Relaxed structures from a DFT study of Se on Ge's site in free-standing monolayer GeSe (puckered)

They can include metastable forms and reference structures, such as a clean host or a free molecule. Learned potentials proposed many of the starting structures, and made any amorphous part.

A slab (Ge49Se51, charge +2), relaxed in HSE06:
100
Lattice="18.9911 0 0 0 23.0254 0 0 0 19" pbc="T T F"
Se 17.068 21.393 7.91
Ge 15.016 0.118 8.131
Ge 0.014 18.262 8.083
Ge 3.802 22.916 8.081
Ge 7.524 0.015 8.171
Ge 11.254 0.059 8.183
Ge 7.607 4.697 8.232
Ge 3.862 4.798 8.239
Ge 3.804 18.295 8.204
Ge 7.597 18.346 8.244
Se 9.46 2.911 8.316
Se 13.256 2.871 8.324
Se 1.996 2.962 8.313
Se 5.683 2.988 8.299
Ge 11.363 4.654 8.255
Ge 11.457 9.111 8.326
Ge 15.205 9.084 8.334
Ge 3.782 9.215 8.299
Ge 7.635 9.224 8.303
Ge 18.95 9.159 8.326
Ge 3.791 13.743 8.299
Ge 11.439 13.749 8.325
Ge 15.176 13.722 8.307
Ge 18.955 13.715 8.286
Ge 7.635 13.756 8.313
Ge 11.384 18.461 8.304
Ge 15.209 18.46 8.28
Se 5.663 21.241 8.301
Se 9.403 21.314 8.338
Se 13.198 21.355 8.263
Ge 15.248 4.494 8.365
Ge 18.918 4.561 8.365
Se 9.509 7.442 8.416
Se 1.878 7.461 8.43
Se 5.714 7.505 8.394
Se 1.88 12.016 8.439
Se 5.712 12.039 8.449
Se 1.878 16.572 8.358
Se 5.709 16.591 8.386
Se 17.043 16.677 8.417
Se 1.883 21.264 8.367
Se 17.157 2.681 8.543
Se 13.335 7.327 8.471
Se 17.106 7.363 8.485
Se 9.549 12.032 8.472
Se 13.3 11.997 8.491
Se 17.06 11.998 8.462
Se 9.531 16.683 8.462
Ge 0.036 0.022 8.638
Se 13.338 16.8 8.556
Ge 17.242 20.66 10.147
Se 1.921 1.953 10.447
Se 14.977 0.513 10.627
Se 3.835 0.569 10.572
Se 7.49 0.628 10.629
Se 18.978 19.039 10.566
Se 11.281 0.578 10.657
Ge 5.705 2.447 10.746
Se 11.374 5.089 10.741
Se 3.812 5.215 10.688
Se 7.579 5.16 10.717
Se 18.961 14.324 10.747
Se 3.795 18.885 10.665
Se 7.559 18.993 10.702
Se 11.375 19.131 10.736
Ge 13.165 20.983 10.748
Ge 13.147 2.332 10.781
Ge 9.405 2.352 10.77
Se 15.22 5.004 10.826
Se 0.043 5.084 10.782
Se 3.798 9.735 10.768
Se 7.618 9.734 10.774
Se 11.418 9.668 10.791
Se 15.198 9.665 10.791
Se 18.98 9.714 10.786
Se 3.778 14.347 10.762
Se 15.191 14.347 10.772
Se 7.622 14.351 10.77
Se 11.431 14.383 10.789
Ge 1.872 16.04 10.844
Se 15.324 19.375 10.77
Ge 1.985 20.685 10.816
Ge 5.648 20.652 10.774
Ge 9.409 20.792 10.818
Ge 13.313 6.772 10.931
Ge 17.102 6.781 10.943
Ge 1.892 6.908 10.882
Ge 5.709 6.943 10.856
Ge 9.501 6.87 10.874
Ge 9.541 11.431 10.932
Ge 17.07 11.42 10.931
Ge 1.884 11.454 10.908
Ge 5.708 11.464 10.912
Ge 17.083 16.05 10.899
Ge 5.704 16.068 10.867
Ge 9.511 16.092 10.926
Ge 16.975 1.97 10.955
Ge 13.31 11.394 10.951
Ge 13.321 16.076 10.999
Se 18.294 22.596 11.09

A slab (Ge49Se51, charge +1, net moment 1 μB), relaxed in HSE06:
100
Lattice="18.9911 0 0 0 23.0254 0 0 0 19" pbc="T T F"
Ge 3.776 22.868 7.976
Se 2.053 3.039 8.133
Ge 7.675 4.698 8.1
Ge 3.925 4.855 8.087
Ge 7.568 18.328 8.14
Se 17.062 21.285 8.066
Ge 7.551 23.019 8.081
Ge 11.329 23.007 8.121
Ge 15.087 23.001 8.127
Se 9.517 2.903 8.219
Se 5.729 3.017 8.164
Ge 11.447 4.608 8.16
Ge 18.906 4.56 8.244
Se 5.749 7.549 8.246
Ge 15.223 9.134 8.21
Ge 3.8 9.244 8.168
Ge 11.477 9.166 8.191
Ge 18.96 9.192 8.196
Ge 7.675 9.262 8.173
Ge 3.784 13.768 8.189
Ge 7.617 13.771 8.186
Ge 11.433 13.795 8.204
Ge 15.193 13.79 8.2
Ge 18.97 13.774 8.2
Ge 3.784 18.33 8.169
Ge 11.35 18.388 8.16
Ge 15.169 18.435 8.213
Ge 18.974 18.379 8.162
Se 5.674 21.234 8.225
Se 13.216 21.248 8.236
Se 13.313 2.821 8.298
Ge 15.29 4.453 8.271
Se 13.348 7.392 8.335
Se 1.889 7.49 8.281
Se 9.548 7.481 8.288
Se 1.88 12.042 8.315
Se 5.698 12.046 8.297
Se 9.54 12.059 8.306
Se 13.315 12.058 8.343
Se 17.076 12.054 8.338
Se 1.859 16.641 8.32
Se 5.68 16.593 8.284
Se 9.474 16.628 8.303
Se 13.278 16.699 8.306
Se 17.067 16.694 8.335
Se 1.883 21.217 8.329
Se 9.422 21.287 8.254
Se 17.116 7.404 8.352
Se 17.177 2.671 8.502
Ge 18.984 22.998 8.536
Se 1.991 2.048 10.269
Se 3.868 0.62 10.427
Se 7.526 0.64 10.523
Se 3.851 5.263 10.537
Ge 17.117 20.747 10.457
Se 15.041 0.409 10.622
Se 11.31 0.548 10.582
Ge 5.741 2.462 10.609
Se 11.415 5.125 10.627
Se 7.62 5.198 10.574
Se 3.808 9.748 10.635
Se 7.635 9.774 10.639
Se 7.6 14.319 10.647
Se 3.813 18.882 10.629
Se 7.553 18.96 10.601
Se 11.319 18.983 10.613
Se 18.964 19.047 10.639
Ge 13.223 2.237 10.747
Ge 9.466 2.338 10.671
Se 0.071 5.121 10.654
Se 15.233 5.077 10.703
Ge 1.918 6.941 10.73
Ge 9.544 6.897 10.741
Ge 5.751 6.982 10.703
Se 11.432 9.736 10.65
Se 15.211 9.72 10.663
Se 18.989 9.745 10.656
Se 3.78 14.337 10.653
Se 18.97 14.347 10.661
Se 11.411 14.382 10.664
Se 15.181 14.393 10.658
Se 15.141 19.026 10.682
Ge 5.66 20.644 10.697
Ge 9.431 20.713 10.72
Ge 13.204 20.729 10.714
Ge 13.336 6.828 10.793
Ge 17.126 6.821 10.808
Ge 1.897 11.474 10.774
Ge 5.714 11.487 10.757
Ge 9.547 11.49 10.766
Ge 13.323 11.459 10.8
Ge 17.087 11.467 10.796
Ge 1.882 16.058 10.782
Ge 5.696 16.051 10.756
Ge 9.483 16.07 10.771
Ge 13.295 16.131 10.77
Ge 17.083 16.093 10.796
Ge 1.958 20.668 10.785
Ge 17.021 1.948 10.953
Se 18.561 22.878 11.024

A slab (Ge49Se51), relaxed in HSE06:
100
Lattice="18.9911 0 0 0 23.0254 0 0 0 19" pbc="T T F"
Se 1.9 2.928 7.761
Ge 0.049 4.538 7.908
Ge 3.751 4.538 7.908
Ge 7.552 4.486 8.141
Ge 15.239 4.486 8.141
Ge 11.395 9.097 8.14
Ge 3.809 9.165 8.081
Ge 7.593 9.15 8.134
Ge 15.197 9.15 8.134
Ge 18.982 9.165 8.081
Se 5.656 2.737 8.23
Se 17.135 2.736 8.231
Ge 11.395 4.557 8.183
Se 1.9 7.443 8.155
Se 5.703 7.439 8.231
Se 17.088 7.439 8.23
Se 1.9 12.073 8.248
Ge 3.807 13.796 8.161
Ge 7.618 13.784 8.174
Ge 11.395 13.781 8.177
Ge 15.173 13.784 8.174
Ge 18.983 13.796 8.161
Ge 11.395 0.002 8.298
Ge 0.081 0.075 8.339
Ge 3.718 0.074 8.336
Ge 7.575 0.05 8.314
Ge 15.215 0.05 8.314
Se 9.499 2.812 8.308
Se 13.292 2.812 8.309
Se 9.478 7.381 8.251
Se 13.313 7.381 8.251
Se 9.51 12.045 8.292
Se 13.28 12.045 8.292
Se 5.711 12.066 8.259
Se 17.079 12.066 8.259
Se 1.9 16.687 8.345
Se 5.709 16.685 8.35
Se 17.081 16.685 8.35
Ge 3.805 18.41 8.255
Ge 7.59 18.442 8.256
Ge 15.2 18.442 8.256
Ge 18.985 18.41 8.255
Ge 11.395 18.48 8.287
Se 9.5 16.738 8.361
Se 13.29 16.738 8.361
Se 1.899 21.283 8.44
Se 9.475 21.318 8.442
Se 13.315 21.317 8.442
Se 5.645 21.393 8.48
Se 17.145 21.393 8.478
Se 0.059 5.078 10.434
Se 3.74 5.078 10.434
Se 0.006 9.73 10.546
Se 3.793 9.73 10.546
Se 7.543 5.088 10.595
Se 11.395 5.143 10.637
Se 15.248 5.089 10.595
Ge 1.9 6.821 10.612
Se 7.593 9.721 10.59
Se 11.395 9.676 10.593
Se 15.197 9.721 10.59
Se 3.802 14.33 10.628
Se 7.61 14.337 10.634
Se 15.18 14.337 10.634
Se 18.988 14.33 10.628
Se 11.395 14.365 10.634
Se 11.395 0.612 10.741
Ge 5.686 2.446 10.707
Ge 17.104 2.445 10.708
Ge 5.601 6.799 10.678
Ge 9.453 6.841 10.704
Ge 13.338 6.841 10.704
Ge 17.19 6.8 10.678
Ge 9.503 11.424 10.738
Ge 13.287 11.424 10.738
Ge 1.9 11.457 10.695
Ge 5.689 11.451 10.707
Ge 17.102 11.451 10.706
Se 3.808 18.936 10.726
Se 18.983 18.936 10.725
Se 7.591 18.981 10.723
Se 15.199 18.981 10.724
Se 7.555 0.673 10.758
Se 15.235 0.672 10.758
Ge 9.505 2.366 10.79
Ge 13.286 2.365 10.79
Ge 1.9 16.05 10.787
Ge 5.704 16.054 10.79
Ge 9.495 16.081 10.797
Ge 13.296 16.081 10.797
Ge 17.086 16.054 10.79
Se 11.395 19.003 10.756
Se 0.013 0.483 10.879
Se 3.787 0.484 10.875
Ge 1.9 20.647 10.88
Ge 5.689 20.669 10.908
Ge 9.488 20.729 10.881
Ge 13.303 20.729 10.881
Ge 17.101 20.669 10.907
Se 1.9 1.874 11.239

A slab (Ge49Se51, charge -1, net moment 1 μB), relaxed in r2SCAN+rVV10:
100
Lattice="18.8253 0 0 0 23.1651 0 0 0 19" pbc="T T F"
Se 1.883 3.36 7.819
Ge 3.986 4.773 8.233
Ge 18.606 4.773 8.232
Ge 7.484 4.519 8.4
Ge 15.108 4.517 8.398
Ge 11.296 4.608 8.383
Ge 7.548 22.977 8.363
Ge 11.296 23.026 8.408
Ge 15.045 22.975 8.361
Se 9.421 2.864 8.504
Se 13.17 2.864 8.503
Se 1.883 7.579 8.516
Ge 3.778 9.315 8.466
Ge 7.555 9.327 8.519
Ge 11.296 9.275 8.498
Ge 15.036 9.327 8.518
Ge 18.813 9.315 8.466
Ge 11.295 18.382 8.508
Se 5.706 21.263 8.498
Se 16.886 21.261 8.495
Se 5.585 2.803 8.577
Se 17.007 2.802 8.576
Se 5.673 7.608 8.578
Se 9.405 7.557 8.595
Se 13.186 7.557 8.594
Se 16.918 7.608 8.577
Ge 0.003 13.921 8.576
Ge 3.763 13.921 8.577
Ge 7.524 13.909 8.582
Ge 11.295 13.922 8.606
Ge 15.067 13.91 8.582
Ge 7.542 18.497 8.564
Ge 15.049 18.499 8.563
Ge 3.775 18.553 8.582
Ge 18.816 18.554 8.581
Se 9.452 21.292 8.587
Se 13.138 21.291 8.587
Se 1.885 21.393 8.635
Ge 0.077 0.046 8.718
Ge 3.694 0.044 8.718
Se 1.883 12.189 8.682
Se 5.634 12.179 8.686
Se 9.404 12.181 8.692
Se 13.187 12.182 8.692
Se 16.957 12.179 8.685
Se 9.406 16.679 8.666
Se 13.184 16.68 8.665
Se 1.883 16.82 8.721
Se 5.634 16.793 8.697
Se 16.957 16.794 8.695
Se 1.881 1.911 9.717
Se 0.035 5.156 10.687
Se 3.731 5.156 10.688
Se 7.587 0.512 10.808
Se 15.004 0.511 10.806
Se 11.296 0.55 10.84
Se 7.511 5.168 10.839
Se 11.296 5.178 10.842
Se 15.081 5.167 10.838
Ge 1.882 6.891 10.932
Se 0.01 9.816 10.936
Se 3.755 9.816 10.936
Ge 16.937 20.929 10.947
Ge 9.416 2.26 10.953
Ge 13.176 2.259 10.952
Ge 5.609 6.868 10.996
Ge 9.397 6.886 11.022
Ge 13.195 6.886 11.022
Ge 16.982 6.868 10.994
Se 7.528 9.831 10.983
Se 11.296 9.829 10.961
Se 15.063 9.832 10.982
Se 0.009 14.488 11.03
Se 3.756 14.487 11.031
Se 7.505 14.464 11.037
Se 15.086 14.465 11.036
Se 7.571 19.046 11.003
Se 11.295 19.006 10.956
Se 15.02 19.047 11.002
Se 3.786 19.174 11.019
Se 18.805 19.174 11.018
Ge 5.655 20.929 10.95
Ge 5.622 2.104 11.069
Ge 16.969 2.102 11.068
Ge 1.883 11.545 11.117
Ge 5.634 11.548 11.123
Ge 16.957 11.549 11.122
Ge 9.418 11.563 11.131
Ge 13.174 11.563 11.131
Se 11.295 14.441 11.059
Ge 5.644 16.22 11.147
Ge 9.405 16.191 11.129
Ge 13.186 16.192 11.127
Ge 16.947 16.221 11.146
Ge 9.436 20.746 11.063
Ge 13.154 20.746 11.062
Ge 1.883 20.901 11.089
Se 3.974 0.184 11.181
Se 18.616 0.181 11.181
Ge 1.883 16.229 11.158

A slab (Ge49Se51, charge -1, net moment 1 μB), relaxed in r2SCAN+rVV10:
100
Lattice="18.8253 0 0 0 23.1651 0 0 0 19" pbc="T T F"
Se 1.906 2.766 7.711
Ge 0.066 4.411 7.708
Ge 3.694 4.464 7.698
Ge 0.005 9.178 7.75
Ge 3.747 9.188 7.748
Ge 7.499 4.54 7.831
Ge 15.141 4.477 7.843
Ge 11.319 4.588 7.843
Ge 7.518 9.211 7.771
Ge 11.319 9.185 7.769
Ge 15.108 9.185 7.776
Ge 0.004 13.9 7.789
Ge 3.754 13.886 7.794
Ge 7.525 13.868 7.793
Ge 11.302 13.883 7.793
Ge 15.068 13.897 7.789
Se 1.878 7.459 7.884
Se 5.646 7.49 7.906
Se 9.412 7.481 7.917
Se 13.213 7.467 7.922
Se 16.965 7.456 7.937
Se 5.632 12.149 7.905
Se 9.418 12.145 7.907
Se 1.875 12.162 7.907
Se 13.193 12.16 7.913
Se 16.95 12.172 7.906
Se 13.165 16.803 7.94
Ge 7.508 18.516 7.856
Ge 11.272 18.519 7.864
Ge 0.004 18.608 7.902
Ge 3.775 18.574 7.911
Ge 15.053 18.574 7.88
Ge 11.268 23.108 7.902
Ge 15.023 23.12 7.896
Ge 7.521 0.013 7.969
Ge 3.685 0.145 7.975
Se 16.971 2.707 8.012
Se 5.647 2.783 7.993
Se 13.18 2.84 8
Se 9.43 2.871 8.007
Se 5.628 16.794 7.982
Se 9.384 16.782 7.951
Se 1.882 16.861 8.002
Se 16.96 16.86 7.981
Se 13.132 21.376 8.027
Se 16.918 21.428 7.966
Ge 0.011 0.078 8.069
Se 9.38 21.402 8.065
Se 1.899 21.49 8.074
Se 5.605 21.543 8.178
Se 0.052 5.07 10.199
Se 3.744 5.133 10.192
Se 0.005 9.817 10.201
Se 3.751 9.809 10.203
Se 7.526 9.821 10.219
Se 11.311 9.81 10.212
Se 15.082 9.822 10.219
Se -0.001 14.474 10.245
Se 11.298 14.457 10.244
Se 15.069 14.48 10.241
Se 11.287 0.561 10.347
Se 15.101 5.148 10.275
Se 7.515 5.192 10.266
Se 11.316 5.222 10.283
Se 7.52 14.427 10.25
Se 3.749 14.454 10.255
Se 7.529 19.042 10.32
Se 11.269 19.033 10.332
Se 15.044 19.086 10.326
Se 15.011 0.519 10.359
Se 7.576 0.628 10.413
Ge 1.875 6.822 10.352
Ge 17.044 6.811 10.394
Ge 5.571 6.877 10.364
Ge 9.401 6.924 10.376
Ge 13.244 6.905 10.381
Ge 1.878 11.535 10.354
Ge 5.627 11.532 10.353
Ge 9.419 11.536 10.353
Ge 13.196 11.538 10.358
Ge 16.964 11.545 10.353
Ge 1.879 16.193 10.429
Ge 5.642 16.161 10.419
Ge 9.4 16.162 10.395
Ge 13.178 16.204 10.382
Ge 16.947 16.208 10.412
Se 3.771 19.098 10.374
Se 18.823 19.18 10.356
Ge 16.938 20.927 10.426
Se 18.705 0.32 10.54
Se 3.899 0.466 10.518
Ge 16.983 2.171 10.499
Ge 9.46 2.336 10.475
Ge 13.177 2.272 10.46
Ge 5.673 2.35 10.475
Ge 9.404 20.77 10.497
Ge 13.153 20.773 10.474
Ge 1.896 20.883 10.509
Ge 5.674 20.772 10.593
Se 2.25 1.909 11.302

A slab (Ge49Se51, charge -1, net moment 1 μB), relaxed in HSE06:
100
Lattice="18.9911 0 0 0 23.0254 0 0 0 19" pbc="T T F"
Se 1.899 3.327 7.842
Ge 4.02 4.743 8.254
Ge 18.768 4.75 8.255
Ge 7.55 4.483 8.409
Ge 15.24 4.482 8.405
Ge 11.395 4.569 8.387
Ge 3.814 9.266 8.441
Ge 18.973 9.267 8.44
Ge 7.618 22.817 8.36
Ge 15.172 22.805 8.357
Ge 11.394 22.867 8.403
Se 9.501 2.826 8.499
Se 13.288 2.826 8.497
Se 1.898 7.534 8.477
Se 5.725 7.553 8.536
Se 17.062 7.554 8.537
Ge 11.394 9.218 8.465
Ge 7.626 9.271 8.487
Ge 15.161 9.272 8.486
Ge 0.003 13.831 8.524
Ge 3.793 13.829 8.525
Ge 7.587 13.825 8.533
Ge 15.198 13.83 8.533
Ge 11.392 18.254 8.471
Ge 7.601 18.379 8.537
Ge 15.185 18.381 8.533
Ge 18.982 18.438 8.549
Se 5.765 21.096 8.469
Se 17.022 21.082 8.463
Se 5.633 2.77 8.59
Se 17.159 2.771 8.585
Se 9.491 7.497 8.559
Se 13.298 7.498 8.559
Se 1.897 12.093 8.61
Se 5.682 12.086 8.612
Se 9.484 12.099 8.616
Se 13.302 12.103 8.614
Se 17.104 12.091 8.611
Ge 11.391 13.849 8.557
Se 9.485 16.548 8.59
Se 13.299 16.549 8.588
Se 1.9 16.699 8.65
Se 5.679 16.669 8.632
Se 17.108 16.673 8.625
Ge 3.808 18.436 8.552
Se 9.536 21.128 8.56
Se 13.249 21.123 8.559
Se 1.902 21.219 8.597
Ge 0.073 0.004 8.691
Ge 3.736 -0.001 8.694
Se 1.884 1.857 9.695
Se 0.03 5.152 10.699
Se 3.769 5.153 10.698
Se 7.657 0.465 10.808
Se 11.395 0.512 10.837
Se 15.132 0.46 10.804
Se 7.58 5.139 10.84
Se 11.395 5.139 10.84
Se 15.21 5.137 10.837
Ge 9.499 2.223 10.945
Ge 13.293 2.22 10.942
Ge 1.898 6.892 10.902
Se 0.004 9.756 10.908
Se 3.79 9.755 10.909
Se 7.597 9.775 10.947
Se 11.394 9.777 10.922
Se 15.189 9.779 10.946
Se 11.392 18.836 10.928
Ge 5.699 20.778 10.928
Ge 17.085 20.768 10.92
Ge 5.671 6.859 10.963
Ge 9.484 6.857 10.992
Ge 13.307 6.856 10.991
Ge 17.118 6.858 10.963
Se 11.392 14.336 11.014
Se 0.008 14.379 10.979
Se 3.786 14.374 10.981
Se 7.566 14.354 10.99
Se 15.219 14.359 10.99
Se 7.64 18.883 10.98
Se 15.144 18.877 10.979
Se 3.817 19.02 10.996
Se 18.97 19.014 10.994
Ge 9.518 20.579 11.033
Ge 13.267 20.577 11.032
Ge 5.678 2.056 11.068
Ge 17.11 2.055 11.063
Ge 1.897 11.487 11.052
Ge 5.686 11.493 11.055
Ge 9.501 11.514 11.059
Ge 13.285 11.517 11.058
Ge 17.1 11.496 11.054
Ge 1.899 16.119 11.087
Ge 5.689 16.108 11.083
Ge 9.481 16.087 11.054
Ge 13.301 16.09 11.053
Ge 17.096 16.115 11.078
Ge 1.897 20.746 11.055
Se 4.013 0.136 11.158
Se 18.77 0.134 11.153

A slab (Ge49Se51, charge -2), relaxed in r2SCAN+rVV10:
100
Lattice="18.8253 0 0 0 23.1651 0 0 0 19" pbc="T T F"
Se 1.873 3.373 7.705
Ge 18.562 4.747 8.118
Ge 4.017 4.772 8.102
Ge 7.499 4.498 8.324
Ge 15.1 4.486 8.342
Ge 11.296 4.598 8.314
Ge 3.779 9.332 8.338
Ge 18.808 9.333 8.344
Se 1.88 7.598 8.375
Se 5.682 7.633 8.438
Ge 11.299 9.328 8.381
Ge 7.555 9.372 8.397
Ge 15.042 9.367 8.405
Ge 7.568 22.913 8.414
Ge 15.02 22.937 8.425
Se 5.594 2.804 8.534
Se 9.437 2.854 8.485
Se 13.153 2.854 8.496
Se 9.409 7.607 8.472
Se 13.186 7.604 8.477
Se 16.913 7.628 8.452
Ge 0.02 13.967 8.525
Ge 3.746 13.968 8.522
Ge 7.509 13.967 8.521
Ge 11.3 13.991 8.549
Ge 15.087 13.965 8.524
Ge 11.297 18.347 8.521
Ge 11.298 22.949 8.493
Se 16.992 2.779 8.568
Se 1.884 12.213 8.583
Se 5.614 12.226 8.583
Se 9.386 12.234 8.566
Se 13.211 12.231 8.57
Se 16.979 12.223 8.586
Se 9.403 16.646 8.605
Se 13.194 16.648 8.601
Ge 7.531 18.522 8.626
Ge 15.064 18.517 8.625
Se 5.75 21.227 8.62
Se 16.867 21.288 8.626
Se 5.598 16.837 8.687
Se 16.997 16.835 8.695
Ge 3.772 18.652 8.677
Ge 18.814 18.658 8.68
Se 9.461 21.235 8.708
Se 13.137 21.238 8.709
Se 1.88 21.443 8.731
Ge 3.668 0.137 8.794
Se 1.879 16.917 8.775
Ge 0.138 0.17 8.854
Se 1.967 2.013 9.644
Se 3.734 5.191 10.549
Se 0.035 5.182 10.56
Se 7.518 5.222 10.741
Se 7.614 0.558 10.831
Se 14.96 0.556 10.85
Se 15.072 5.22 10.755
Se 11.293 5.251 10.751
Ge 1.883 6.913 10.789
Se 0.013 9.822 10.813
Se 3.756 9.819 10.808
Se 11.296 9.89 10.837
Se 11.291 0.567 10.895
Ge 9.43 2.292 10.95
Ge 5.605 6.907 10.857
Ge 16.989 6.901 10.871
Ge 9.393 6.952 10.903
Ge 13.196 6.951 10.909
Se 7.523 9.868 10.856
Se 15.07 9.866 10.863
Ge 13.149 2.295 10.962
Ge 1.887 11.547 11.004
Ge 5.621 11.567 11.006
Ge 9.411 11.621 10.996
Ge 13.181 11.62 11
Ge 16.971 11.567 11.011
Se 11.301 14.402 11.001
Se 0.026 14.477 10.985
Se 3.743 14.482 10.982
Se 7.484 14.463 10.983
Se 15.11 14.463 10.985
Se 11.298 18.888 10.994
Ge 5.621 2.107 11.061
Ge 16.953 2.099 11.1
Ge 5.632 16.226 11.117
Ge 9.397 16.19 11.065
Ge 13.201 16.192 11.064
Ge 16.964 16.224 11.124
Se 7.597 18.875 11.074
Se 15.004 18.884 11.064
Se 3.8 19.211 11.118
Se 18.792 19.229 11.119
Ge 5.686 20.986 11.083
Ge 16.921 21.026 11.092
Se 4.021 0.158 11.244
Ge 1.883 16.225 11.175
Ge 9.422 20.593 11.168
Ge 13.178 20.594 11.167
Ge 1.89 20.941 11.175
Se 18.569 0.163 11.295

A slab (Ge49Se51, charge -2), relaxed in r2SCAN+rVV10:
100
Lattice="18.8253 0 0 0 23.1651 0 0 0 19" pbc="T T F"
Ge 0.034 4.52 7.711
Ge 18.792 9.239 7.727
Ge 0.001 13.907 7.721
Ge 3.766 13.899 7.747
Ge 7.522 13.893 7.741
Ge 11.285 13.929 7.723
Ge 15.047 13.928 7.706
Ge 11.291 18.529 7.748
Ge 15.077 18.538 7.74
Se 1.869 2.901 7.799
Ge 3.746 4.473 7.797
Ge 15.126 4.484 7.847
Ge 3.759 9.238 7.757
Ge 7.539 9.227 7.789
Ge 11.283 9.161 7.765
Ge 15.044 9.201 7.757
Se 13.161 12.198 7.84
Se 16.934 12.189 7.824
Se 9.358 16.823 7.844
Se 13.182 16.765 7.776
Se 16.986 16.814 7.835
Ge 0.014 18.586 7.822
Ge 7.503 18.577 7.815
Ge 11.313 23.06 7.807
Ge 15.072 23.078 7.797
Ge 11.231 4.529 7.921
Se 1.859 7.538 7.875
Se 5.655 7.537 7.945
Se 16.927 7.512 7.931
Se 1.885 12.173 7.852
Se 5.639 12.161 7.871
Se 9.412 12.179 7.861
Se 1.892 16.834 7.902
Se 5.636 16.826 7.917
Ge 3.763 18.583 7.861
Se 9.434 21.337 7.879
Se 13.182 21.331 7.881
Se 16.956 21.379 7.871
Ge 0.052 0.048 8.048
Ge 7.567 0.015 8.033
Se 13.16 2.843 7.995
Se 16.982 2.762 8.009
Ge 7.386 4.42 8.037
Se 9.387 7.464 7.98
Se 13.174 7.458 7.95
Se 5.595 21.531 8.032
Se 1.945 21.46 8.128
Se 9.365 2.804 8.161
Se 5.53 2.738 8.432
Ge 3.737 0.123 8.465
Se 15.057 14.506 10.146
Se 0.023 5.178 10.211
Se 3.744 9.869 10.207
Se 7.536 9.886 10.225
Se 11.301 9.867 10.186
Se 15.045 9.89 10.183
Se 18.8 9.891 10.174
Se -0.002 14.481 10.171
Se 3.758 14.482 10.201
Se 7.527 14.471 10.187
Se 11.288 14.529 10.162
Ge 13.183 16.275 10.232
Se 11.303 18.997 10.192
Se 15.081 19.033 10.181
Se 11.378 0.429 10.276
Se 15.04 0.456 10.257
Se 11.295 5.197 10.347
Se 15.082 5.16 10.28
Se 3.701 5.347 10.255
Ge 1.862 11.596 10.308
Ge 5.631 11.589 10.326
Ge 9.427 11.602 10.313
Ge 13.169 11.607 10.292
Ge 16.928 11.616 10.278
Ge 1.875 16.212 10.331
Ge 5.647 16.201 10.347
Ge 9.397 16.233 10.289
Ge 16.943 16.226 10.279
Se 3.774 19.061 10.322
Se 7.545 19.113 10.276
Se 18.788 19.081 10.28
Ge 13.188 20.708 10.331
Ge 9.437 20.873 10.341
Ge 16.964 20.91 10.332
Ge 13.206 2.177 10.427
Se 7.489 5.255 10.413
Ge 13.213 6.887 10.412
Ge 16.985 6.868 10.395
Ge 1.8 6.983 10.358
Ge 5.594 7.006 10.422
Ge 5.658 20.797 10.416
Se 7.707 0.27 10.47
Se 18.768 0.34 10.461
Ge 17.026 2.094 10.483
Ge 9.405 6.931 10.451
Ge 1.843 20.79 10.521
Ge 9.435 2.046 10.59
Se 3.95 0.169 11.041
Ge 5.37 2.352 11.006
Se 2.946 2.328 11.294

A slab (Ge49Se51), relaxed in r2SCAN+rVV10:
100
Lattice="18.8253 0 0 0 23.1651 0 0 0 19" pbc="T T F"
Se 0.962 1.452 7.583
Ge 3.741 4.417 8.49
Ge 15.118 18.432 8.515
Ge 11.359 18.459 8.54
Ge 7.459 4.504 8.634
Ge 3.747 9.216 8.625
Ge 7.485 9.189 8.618
Ge 11.243 9.215 8.646
Ge 0.004 13.841 8.644
Ge 15.065 13.82 8.622
Ge 3.761 13.881 8.642
Ge 7.53 13.889 8.613
Ge 11.292 13.855 8.609
Ge 7.575 18.529 8.635
Ge 7.582 23.029 8.595
Ge 11.319 23.145 8.596
Ge 15.05 0.178 8.67
Ge 11.248 4.608 8.679
Ge 15.016 9.244 8.679
Ge 18.796 9.244 8.668
Se 13.246 16.72 8.696
Se 9.463 16.754 8.696
Ge 0.006 18.49 8.671
Ge 3.785 18.529 8.724
Se 5.724 21.271 8.739
Se 9.505 21.347 8.706
Se 13.274 21.487 8.682
Se 17.085 21.662 8.654
Se 5.612 2.731 8.794
Se 9.394 2.847 8.772
Se 13.162 2.91 8.841
Ge 15.029 4.659 8.783
Ge 18.738 4.678 8.794
Se 1.85 7.51 8.786
Se 5.602 7.456 8.757
Se 9.365 7.472 8.778
Se 13.137 7.508 8.827
Se 16.905 7.524 8.846
Se 1.893 12.131 8.787
Se 9.393 12.144 8.759
Se 13.165 12.107 8.756
Se 16.955 12.1 8.782
Se 5.644 12.165 8.766
Se 16.983 16.718 8.759
Se 1.893 16.792 8.805
Se 5.658 16.808 8.757
Ge 3.895 23.113 8.806
Se 1.947 21.322 8.884
Se 16.894 2.938 9.001
Ge 0.217 22.974 9.18
Se 1.749 2.922 9.287
Se 3.65 5.051 10.929
Se 15.138 19.149 10.932
Se 11.398 19.06 10.984
Se 7.599 0.437 11.05
Se 11.307 0.518 11.067
Se 15.025 0.549 11.145
Se 7.467 5.121 11.079
Se 11.23 5.19 11.132
Se 0.006 9.82 11.121
Se 3.773 9.825 11.076
Se 7.492 9.803 11.066
Se 11.242 9.829 11.093
Se 15.026 9.84 11.129
Se 0.01 14.436 11.101
Se 15.07 14.407 11.074
Se 3.782 14.482 11.096
Se 7.555 14.499 11.059
Se 11.321 14.466 11.055
Se 7.608 19.057 11.081
Se 18.801 19.107 11.125
Ge 13.235 20.828 11.122
Se 3.839 0.324 11.21
Ge 9.395 2.209 11.221
Se 14.999 5.268 11.223
Se 18.774 5.298 11.215
Ge 5.545 6.779 11.182
Ge 1.913 6.916 11.231
Ge 9.32 6.886 11.235
Ge 1.896 11.548 11.24
Ge 9.363 11.547 11.214
Ge 16.936 11.549 11.245
Ge 5.641 11.554 11.215
Ge 13.13 11.564 11.218
Ge 16.942 16.145 11.221
Ge 5.674 16.218 11.212
Ge 9.449 16.225 11.159
Ge 13.215 16.169 11.169
Se 3.819 19.073 11.187
Ge 9.493 20.765 11.168
Ge 5.699 20.873 11.221
Ge 16.984 20.897 11.168
Se 0.047 0.608 11.349
Ge 5.597 2.052 11.29
Ge 13.134 2.274 11.282
Ge 13.085 6.959 11.293
Ge 16.878 7.02 11.32
Ge 1.885 16.18 11.252
Ge 16.938 2.234 11.417
Ge 1.941 20.759 11.37
